Relaxed crystal structures

Ba2La2N3Br (R-3m), relaxed in r2SCAN+rVV10:
{"group": "R-3m", "cell": {"a": 3.856, "c": 42.551}, "sites": [["Ba", "6c", 0, 0, 0.3938], ["La", "6c", 0, 0, 0.1316], ["N", "6c", 0, 0, 0.2366], ["N", "3b", 0, 0, 0.5], ["Br", "3a", 0, 0, 0]]}

Ba2LaN2Cl (P-3m1), relaxed in r2SCAN+rVV10:
{"group": "P-3m1", "cell": {"a": 3.898, "c": 10.795}, "sites": [["Ba", "2d", "1/3", "2/3", 0.2216], ["La", "1b", 0, 0, 0.5], ["N", "2d", "1/3", "2/3", 0.6367], ["Cl", "1a", 0, 0, 0]]}

Ba2AcN2Cl (P-3m1), relaxed in r2SCAN+rVV10:
{"group": "P-3m1", "cell": {"a": 3.985, "c": 10.848}, "sites": [["Ba", "2d", "1/3", "2/3", 0.2174], ["Ac", "1b", 0, 0, 0.5], ["N", "2d", "1/3", "2/3", 0.6436], ["Cl", "1a", 0, 0, 0]]}

Ba2AcN2Cl (Cm), no spin, relaxed in r2SCAN+rVV10:
{"group": "Cm", "cell": {"a": 6.969, "b": 3.957, "c": 10.849, "beta": 89.5}, "sites": [["Ba", "2a", 0.3333, 0, 0.2174], ["Ba", "2a", 0.6793, 0, 0.7836], ["Ac", "2a", 0.9838, 0, 0.5001], ["N", "2a", 0.367, 0, 0.6465], ["N", "2a", 0.6862, 0, 0.3564], ["Cl", "2a", 0.0147, 0, 0.0009]]}

Ba2AcN2Cl (Cm), relaxed in r2SCAN+rVV10:
{"group": "Cm", "cell": {"a": 6.975, "b": 3.955, "c": 10.846, "beta": 89.49}, "sites": [["Ba", "2a", 0.3333, 0, 0.2174], ["Ba", "2a", 0.68, 0, 0.7836], ["Ac", "2a", 0.9835, 0, 0.5001], ["N", "2a", 0.3681, 0, 0.6466], ["N", "2a", 0.6861, 0, 0.3564], ["Cl", "2a", 0.0151, 0, 0.0009]]}

Ba2LaN2Cl (Cm), no spin, relaxed in r2SCAN+rVV10:
{"group": "Cm", "cell": {"a": 6.836, "b": 3.87, "c": 10.791, "beta": 89.6}, "sites": [["Ba", "2a", 0.3333, 0, 0.2216], ["Ba", "2a", 0.6794, 0, 0.7792], ["La", "2a", 0.9777, 0, 0.5], ["N", "2a", 0.367, 0, 0.6394], ["N", "2a", 0.6841, 0, 0.3626], ["Cl", "2a", 0.0145, 0, 0.0003]]}

Ba2LaN2Cl (Pc), relaxed in r2SCAN+rVV10:
{"group": "Pc", "cell": {"a": 10.752, "b": 3.909, "c": 6.815, "beta": 90.28}, "sites": [["Ba", "2a", 0, 0.2142, 0], ["Ba", "2a", 0.4421, 0.2289, 0.6632], ["La", "2a", 0.7217, 0.2853, 0.3586], ["N", "2a", 0.581, 0.2789, 0.9826], ["N", "2a", 0.8609, 0.316, 0.6589], ["Cl", "2a", 0.2204, 0.282, 0.325]]}

BaCaTi2N4 (P4mm), relaxed in r2SCAN:
{"group": "P4mm", "cell": {"a": 3.898, "c": 7.772}, "sites": [["Ba", "1a", 0, 0, 0.829], ["Ca", "1b", 0.5, 0.5, 0.1527], ["Ti", "1a", 0, 0, 0.4032], ["Ti", "1b", 0.5, 0.5, 0.573], ["N", "1a", 0, 0, 0.1688], ["N", "1b", 0.5, 0.5, 0.808], ["N", "2c", 0.5, 0, 0.4867]]}

Ba2AcN2I (Pc), no spin, relaxed in r2SCAN+rVV10:
{"group": "Pc", "cell": {"a": 11.554, "b": 4.01, "c": 7.089, "beta": 89.62}, "sites": [["Ba", "2a", 0, 0.2406, 0], ["Ba", "2a", 0.4746, 0.2456, 0.6513], ["Ac", "2a", 0.7378, 0.26, 0.3514], ["N", "2a", 0.6016, 0.2547, 0.9634], ["N", "2a", 0.8712, 0.2697, 0.6468], ["I", "2a", 0.237, 0.2554, 0.3185]]}

Ba2AcN2I (Pc), relaxed in r2SCAN:
{"group": "Pc", "cell": {"a": 11.606, "b": 4.037, "c": 7.146, "beta": 89.66}, "sites": [["Ba", "2a", 0, 0.2312, 0], ["Ba", "2a", 0.4763, 0.2408, 0.651], ["Ac", "2a", 0.7387, 0.2723, 0.3542], ["N", "2a", 0.6022, 0.2587, 0.9625], ["N", "2a", 0.8722, 0.2905, 0.6469], ["I", "2a", 0.2378, 0.2606, 0.3178]]}

BaThN2 (R-3m), relaxed in r2SCAN:
{"group": "R-3m", "cell": {"a": 3.775, "c": 19.359}, "sites": [["Ba", "3a", 0, 0, 0], ["Th", "3b", 0, 0, 0.5], ["N", "6c", 0, 0, 0.2317]]}

BaSrTh2N4 (P-6m2), relaxed in r2SCAN+rVV10:
{"group": "P-6m2", "cell": {"a": 3.719, "c": 12.531}, "sites": [["Ba", "1e", "2/3", "1/3", 0], ["Sr", "1d", "1/3", "2/3", 0.5], ["Th", "2g", 0, 0, 0.2566], ["N", "2h", "1/3", "2/3", 0.1552], ["N", "2i", "2/3", "1/3", 0.3584]]}

BaSrTh2N4 (P63/mmc), relaxed in r2SCAN+rVV10:
{"group": "P6_3/mmc", "cell": {"a": 3.729, "c": 24.944}, "sites": [["Ba", "2c", "1/3", "2/3", 0.25], ["Sr", "2a", 0, 0, 0], ["Th", "4f", "1/3", "2/3", 0.6213], ["N", "4f", "1/3", "2/3", 0.0702], ["N", "4e", 0, 0, 0.172]]}

BaSrTh2N4 (R-3m), relaxed in r2SCAN+rVV10:
{"group": "R-3m", "cell": {"a": 3.739, "c": 37.483}, "sites": [["Ba", "3a", 0, 0, 0], ["Sr", "3b", 0, 0, 0.5], ["Th", "6c", 0, 0, 0.2472], ["N", "6c", 0, 0, 0.12], ["N", "6c", 0, 0, 0.3857]]}
